Relaxed surfaces of LiAl3Ga2O8 (P4332)

Miller indices refer to the conventional cell with roughly a = 8.0 Å. A slab's termination, or an adsorbate's site, needn't be the most stable one. Unless it was free, the lattice is the bulk crystal's, which may come from another functional.

A (100) slab (24 Al, 16 Ga, 8 Li and 64 O atoms), relaxed in r2SCAN:
112
Lattice="8.0143 0 0 0 8.0143 0 0 0 30.1102" pbc="T T F"
O 2.656 1.194 7.528
Ga 4.319 0.658 7.758
O 4.784 2.473 7.846
O 7.17 0.838 7.938
O 3.075 4.808 7.883
Li 5.003 5.095 7.894
Al 2.903 3.071 8.139
O 5.148 7.137 8.069
O 0.926 7.162 8.074
Al 0.965 0.992 8.2
O 1.103 2.821 8.247
O 6.908 5.265 8.16
Al 7.113 6.998 8.189
Ga 2.033 5.917 8.901
Ga 6.191 2.027 9.006
Al 6.979 4.981 9.949
O 0.982 1.095 10.048
O 2.937 2.98 9.973
Al 4.968 6.972 10.037
O 6.893 6.964 10.035
O 5.027 0.895 10.083
Al 1 2.998 10.067
O 7.112 3.142 10.057
O 0.921 4.927 10.124
O 5.108 5.114 10.083
O 3.117 6.988 10.081
Li 2.919 1.031 10.258
Ga 4.006 4.016 11.063
Ga 8.009 7.993 11.123
O 1.043 3.121 11.93
O 7.129 5.058 11.923
O 4.897 7.118 11.944
Al 5.006 1.042 12.004
O 1.133 6.899 12.046
Al 2.969 7.032 12.044
O 3.113 0.876 12.112
Li 7.006 3.037 12.058
Al 0.96 5.013 12.067
O 2.911 5.112 12.143
O 6.883 0.98 12.174
O 4.968 2.882 12.158
Ga 6.007 6.01 13.032
Ga 2.003 2.026 13.065
O 1.107 4.966 13.931
Al 7.037 1.008 14.023
O 5.102 1.104 13.959
O 4.903 4.892 14.011
O 3.049 6.891 13.951
O 6.89 2.905 14.099
Al 5.043 3.042 14.057
Al 3 5.047 14.093
Li 1.007 7.004 14.062
O 0.876 1.041 14.151
O 3.103 3.107 14.153
O 6.967 7.12 14.164
Ga 4.018 0.004 15.047
Ga 0.01 4.003 15.063
O 2.96 4.901 15.947
O 7.11 0.9 15.957
O 2.883 1.102 16.011
O 4.883 2.966 15.96
Li 5.014 5.017 16.048
Al 7.008 6.974 16.018
Al 1.036 0.965 16.054
Al 3.03 2.999 16.087
O 0.896 7.13 16.099
O 1.095 2.904 16.151
O 7.056 5.131 16.159
O 5.114 7.055 16.18
Ga 6.01 1.982 17.045
Ga 2 6.011 17.078
O 2.876 3.027 17.936
O 0.961 1.125 17.952
O 7.12 3.131 17.998
O 6.918 6.91 17.967
Al 4.967 7.009 18.044
Li 2.999 0.97 18.052
Al 0.998 2.965 18.106
Al 6.977 4.989 18.066
O 5.14 5.122 18.064
O 5.05 0.886 18.18
O 0.89 4.904 18.166
O 3.121 6.964 18.187
Ga 4.002 4.029 18.987
Ga 8.013 8.005 19.048
Li 6.926 2.976 19.853
Al 5.007 1.009 20.043
O 1.02 3.112 20.027
O 7.124 5.033 20.029
O 1.101 6.908 20.027
O 4.928 7.094 19.986
O 3.105 0.865 20.053
O 6.944 1.027 20.138
O 4.989 2.912 20.063
Al 0.961 5.05 20.073
O 2.886 5.058 20.075
Al 2.972 7.04 20.162
Ga 2.184 1.98 21.105
Ga 6.04 6.104 21.209
O 5.11 1.186 21.863
Al 4.972 3.015 21.911
Al 3.106 5.024 21.921
Al 6.911 0.936 21.971
O 1.141 4.885 22.041
O 4.933 4.86 22.036
O 2.901 6.757 21.951
O 3.163 3.169 22.172
Li 0.996 6.926 22.216
O 7.082 7.213 22.228
O 0.777 1.534 22.264
Ga 0.312 3.349 22.352
O 6.663 2.813 22.582

A (100) slab (24 Al, 16 Ga, 8 Li and 64 O atoms), relaxed in r2SCAN with the first 45 atoms held:
112
Lattice="8.0143 0 0 0 8.0143 0 0 0 29.2125" pbc="T T F"
O 5.047 0.897 11.267
O 0.901 4.908 11.253
O 3.12 6.974 11.257
Ga 8.003 8.003 12.143
Ga 3.996 4.018 12.165
O 1.04 3.11 13.041
Al 5.009 1.041 13.117
O 7.127 5.047 13.051
O 1.117 6.908 13.117
O 4.908 7.113 13.055
O 3.11 0.887 13.194
Li 7.012 3.005 13.156
Al 0.963 5.009 13.195
Al 2.966 7.051 13.156
O 6.908 0.963 13.27
O 4.97 2.89 13.26
O 2.904 5.11 13.256
Ga 6 6.022 14.146
Ga 2.014 2.014 14.168
O 1.107 4.97 15.044
Al 7.051 1.002 15.12
O 5.11 1.103 15.058
O 4.904 4.894 15.121
O 3.044 6.898 15.054
O 6.898 2.901 15.198
Al 5.048 3.044 15.159
Al 3.005 5.048 15.198
Li 1.002 7.012 15.159
O 0.887 1.04 15.264
O 3.106 3.106 15.26
O 6.974 7.117 15.274
Ga 4.018 0.011 16.15
Ga 0.011 3.996 16.172
O 2.967 4.904 17.048
O 7.113 0.901 17.062
O 2.89 1.107 17.124
O 4.894 2.967 17.058
Al 7.012 6.974 17.124
Al 1.041 0.963 17.163
Al 3.044 3.005 17.202
Li 5.009 5.009 17.163
O 0.897 7.127 17.201
O 1.103 2.904 17.264
O 7.051 5.124 17.267
O 5.114 7.051 17.278
O 4.078 4.188 6.685
Li 0.979 7.053 6.803
O 5.173 1.084 7.039
O 1.071 4.995 6.952
O 3.044 6.895 6.997
O 6.83 2.906 7.142
O 3.199 3.017 7.205
O 7.081 7.24 7.246
O 0.76 0.955 7.252
Al 7 1.017 7.275
Al 5.073 2.808 7.338
Al 2.73 5.245 7.301
Ga 0.015 4.02 8.017
Ga 4.022 7.999 8.003
O 2.915 1.134 9.048
Al 7.034 6.953 9.039
Al 1.056 0.949 9.073
O 7.09 0.933 9.15
O 4.896 3.02 9.123
O 2.97 4.899 9.057
O 1.097 2.914 9.216
Al 3.017 3.007 9.203
O 7.031 5.099 9.215
O 5.114 7.029 9.221
O 0.897 7.127 9.239
Li 4.986 5.023 9.25
Ga 6.034 2.012 10.199
Ga 1.978 6.014 10.177
O 2.894 3.045 11.048
Li 2.994 0.986 11.107
O 0.977 1.12 11.056
Al 6.984 4.985 11.121
O 6.906 6.902 11.057
Al 4.978 7.026 11.07
Al 0.99 2.96 11.165
O 7.12 3.14 11.156
O 5.122 5.116 11.201
Ga 6.035 2.006 18.134
Ga 1.992 6.01 18.11
Li 3.02 0.985 19.045
O 0.969 1.112 19.119
O 2.895 3.045 19.061
O 6.923 6.917 19.095
Al 5 7.009 19.12
O 5.005 0.921 19.243
Al 1.009 2.952 19.197
O 7.125 3.107 19.176
O 0.919 4.903 19.207
Al 6.981 4.968 19.185
O 5.138 5.098 19.207
O 3.117 6.999 19.198
Ga 3.967 4.096 20.177
Ga 7.942 0.047 20.273
Al 1.026 5.08 21.031
Al 2.97 6.995 21.015
O 4.884 7.087 21.022
Al 5.04 0.987 21.052
O 1.161 3.177 21.135
O 7.219 4.991 21.103
O 1.126 6.92 21.158
O 6.801 1.023 21.338
Li 7.147 2.919 21.278
O 2.867 5.187 21.27
O 4.517 2.801 21.404
O 3.2 0.696 21.527
Ga 2.654 2.392 22.016
Ga 6.084 6.004 22.419

A (110) slab (24 Al, 16 Ga, 8 Li and 64 O atoms), relaxed in r2SCAN:
112
Lattice="8.0143 0 0 0 11.3339 0 0 0 25.4875" pbc="T T F"
O 7.258 3.101 7.05
O 6.767 11.067 7.05
O 2.705 2.874 7.281
O 3.306 11.294 7.281
Al 0.896 2.863 7.438
Al 5.115 11.304 7.438
O 1.066 1.386 8.406
Al 3.005 1.417 8.421
O 4.945 1.448 8.406
Ga 6.06 2.935 8.394
O 4.978 6.939 8.437
O 1.033 7.228 8.437
Ga 7.965 11.232 8.394
O 1.199 4.303 8.481
O 4.832 4.305 8.536
O 1.178 9.862 8.536
O 4.812 9.864 8.481
Al 3.055 4.068 8.65
Li 3.005 7.084 8.596
Al 2.955 10.099 8.65
Ga 0.202 5.744 8.796
Ga 5.809 8.423 8.796
O 3.018 0.104 9.846
O 2.993 2.73 9.846
O 3.089 5.539 9.794
Al 4.992 5.678 9.761
Al 1.019 8.489 9.761
O 2.922 8.628 9.794
O 6.87 5.552 9.952
O 7.155 8.616 9.952
Li 4.977 0.091 10.054
Li 1.033 2.743 10.054
O 6.993 2.835 10.072
O 7.032 11.332 10.072
O 4.952 6.919 11.237
O 1.059 7.249 11.237
Al 7.012 1.417 11.256
Al 7.026 4.251 11.305
O 5.093 4.381 11.317
Ga 2.028 5.671 11.331
Li 7.012 7.084 11.349
Ga 3.982 8.496 11.331
O 0.918 9.787 11.317
Al 6.999 9.917 11.305
Ga 1.988 0.007 11.366
Ga 4.023 2.826 11.366
O 0.879 4.218 11.438
O 5.132 9.949 11.438
O 5.134 1.365 11.507
O 0.877 1.469 11.507
O 7.113 2.84 12.627
O 6.911 11.327 12.627
O 6.883 5.573 12.664
Al 5.028 5.687 12.708
Al 0.982 8.481 12.708
O 7.141 8.594 12.664
Al 4.989 0.02 12.78
Al 1.021 2.814 12.78
O 2.876 2.927 12.824
O 3.134 11.24 12.824
O 3.106 5.661 12.86
O 2.904 8.507 12.86
O 4.886 4.283 14.049
O 4.884 7.032 13.98
O 1.127 7.136 13.98
O 1.125 9.885 14.049
Li 3.005 1.417 14.139
Ga 0.016 5.674 14.122
Ga 5.995 8.493 14.122
Ga 7.989 0.004 14.156
Ga 6.036 2.829 14.156
O 1.086 4.12 14.171
Al 3.019 4.25 14.183
Al 3.005 7.084 14.232
Al 2.992 9.917 14.183
O 4.925 10.048 14.171
O 5.066 1.252 14.251
O 0.945 1.582 14.251
O 2.986 5.665 15.415
Li 5.04 5.758 15.433
Li 0.97 8.41 15.433
O 3.025 8.502 15.415
O 2.863 2.949 15.535
O 3.148 11.218 15.535
O 7 5.771 15.642
O 7.025 8.396 15.642
Al 5.026 0.012 15.726
Al 0.985 2.822 15.726
O 7.096 2.962 15.693
O 6.929 11.206 15.693
Ga 1.802 0.077 16.691
Ga 4.209 2.756 16.691
Al 7.063 4.432 16.838
Al 6.962 9.735 16.838
Li 7.012 1.417 16.892
O 0.825 4.195 16.952
O 5.206 4.197 17.006
O 0.805 9.97 17.006
O 5.185 9.972 16.952
O 5.04 1.273 17.05
O 0.971 1.561 17.05
Ga 2.053 5.565 17.094
O 0.938 7.053 17.081
O 5.073 7.115 17.081
Al 7.012 7.084 17.067
Ga 3.958 8.602 17.094
Al 4.903 5.637 18.05
Al 1.108 8.53 18.05
O 6.712 5.627 18.206
O 7.313 8.541 18.206
O 3.25 5.4 18.437
O 2.76 8.768 18.437

A (210) slab (36 Al, 24 Ga, 12 Li and 96 O atoms), relaxed in r2SCAN:
168
Lattice="8.0143 0 0 0 17.9204 0 0 0 25.9302" pbc="T T F"
Li 7.67 0.731 6.66
O 0.909 2.114 6.921
O 3.154 0.233 7.797
Ga 0.132 3.494 7.783
O 1.128 13.612 7.814
O 4.928 4.598 7.916
O 6.773 9.017 7.9
O 1.005 4.978 8.015
Al 2.054 1.475 8.089
Li 2.944 4.745 8.055
O 7.031 0.21 8.204
O 3.347 9.273 8.213
Al 5.141 9.196 8.374
Ga 5.753 5.972 8.7
Ga 1.84 14.902 8.716
O 3.037 2.869 8.796
O 6.776 2.923 8.797
O 4.778 7.447 8.798
O 1.178 7.522 8.93
O 7.229 12.028 8.895
Al 4.907 3.145 8.991
Al 0.972 12.205 8.957
O 5.216 16.377 8.993
O 0.926 16.453 9.048
Al 2.952 7.724 9.111
O 2.867 12.037 9.141
Al 7.056 16.563 9.051
Ga 0.01 8.975 9.201
Ga 4.106 17.789 9.278
Al 0.996 5.848 9.649
O 1.143 10.364 9.625
Al 7.034 1.275 9.677
O 1.028 1.352 9.67
O 2.911 5.916 9.73
Al 3.033 10.361 9.746
O 5.104 1.449 9.809
O 4.981 10.257 9.804
O 3.289 14.682 9.815
O 6.916 14.886 9.777
O 7.118 5.871 9.866
Al 5.103 14.874 9.985
Ga 6.129 11.664 10.208
Ga 2.047 2.766 10.446
O 4.941 3.904 10.633
O 1.176 13.08 10.649
Al 1.133 17.384 10.647
O 7.21 17.553 10.648
O 1.026 4.233 10.704
O 3.033 8.601 10.685
Al 3.068 12.946 10.69
Li 7.031 4.018 10.772
O 5.014 13.141 10.757
O 2.955 17.556 10.75
O 7.07 8.468 10.864
Li 4.979 8.614 10.919
Ga 3.962 5.408 11.194
Ga 7.995 14.348 11.178
O 6.962 2.161 11.43
Li 1.04 11.18 11.54
O 3.075 11.224 11.516
Al 5.11 2.226 11.642
O 0.912 6.59 11.556
Al 7.002 6.738 11.562
Li 3.058 15.653 11.635
O 5.133 6.732 11.725
O 5.098 15.57 11.68
O 1.02 15.825 11.667
O 3.174 2.2 11.751
O 7.011 11.155 11.81
Ga 1.993 8.054 12.084
Ga 6.102 17.052 12.134
O 1.161 0.347 12.38
O 4.952 0.537 12.411
Al 7.059 9.44 12.429
O 3.208 13.784 12.396
Al 3.098 0.409 12.516
Al 0.973 4.93 12.496
O 7.133 5.055 12.472
O 2.909 4.893 12.637
O 6.943 13.77 12.586
Al 5.065 13.915 12.566
O 5.153 9.317 12.712
O 0.931 9.421 12.682
Ga 0.027 1.769 12.936
Ga 4.034 10.776 12.994
O 4.938 3.123 13.248
O 1.145 3.227 13.218
O 6.917 7.651 13.293
O 2.936 16.694 13.345
Al 4.98 7.614 13.434
Al 7.105 12.135 13.414
Al 1.058 16.55 13.364
Al 3.052 3.104 13.501
O 3.126 7.489 13.458
O 0.944 12.007 13.519
O 5.168 12.197 13.55
O 7.215 16.681 13.534
Ga 6 4.49 13.846
Ga 2.095 13.412 13.797
O 3.004 1.389 14.121
O 1.126 5.812 14.205
O 7.181 10.345 14.179
O 1.091 14.895 14.25
Al 1.103 10.318 14.289
O 5.027 14.64 14.263
Li 7.065 14.811 14.295
O 7.082 1.32 14.414
Li 5.047 1.365 14.39
Al 2.995 5.806 14.368
O 4.919 5.954 14.375
O 2.954 10.383 14.5
Ga 7.969 7.136 14.737
Ga 3.988 16.117 14.752
Li 0.972 3.93 15.011
O 3.063 4.076 15.066
O 7.04 3.943 15.245
O 5.033 8.311 15.226
Li 3.024 8.526 15.158
O 6.962 12.909 15.18
O 1.007 17.323 15.173
Al 7.075 17.518 15.24
O 0.933 8.64 15.297
O 3.203 12.912 15.282
Al 5.14 13.081 15.283
O 5.183 17.385 15.281
Ga 6.054 9.778 15.484
Ga 2.122 0.88 15.722
Al 1.096 15.591 15.945
O 0.973 2.287 16.126
O 3.111 6.674 16.064
O 1.097 11.096 16.121
O 7.296 15.783 16.115
Al 7.04 2.183 16.184
O 6.918 6.628 16.2
O 2.908 15.579 16.153
O 5.15 2.181 16.305
Al 5.003 6.696 16.281
O 5.035 11.192 16.26
Al 3.027 11.269 16.253
Ga 4.017 3.569 16.729
Ga 0.099 12.676 16.652
O 6.874 0.508 16.789
Al 6.959 4.821 16.819
Al 0.9 9.399 16.939
Al 3.049 13.901 16.879
O 4.933 14.012 16.882
O 1.209 14.088 16.937
Al 4.979 0.34 16.973
O 3.222 0.516 17.035
O 5.185 5.023 17
O 0.77 5.097 17.133
O 2.769 9.621 17.133
O 7.044 9.676 17.134
Ga 1.746 6.572 17.23
Ga 5.847 15.563 17.215
Al 1.134 3.348 17.557
O 7.354 3.271 17.718
O 3.024 12.335 17.727
Al 6.062 11.069 17.842
O 5.013 7.566 17.915
Li 6.951 7.8 17.875
O 2.766 3.528 18.03
O 0.921 7.947 18.015
Ga 4.139 9.05 18.147
O 7.161 12.311 18.133
O 5.135 16.853 18.116
O 4.916 10.43 19.009
Li 3.663 11.814 19.27
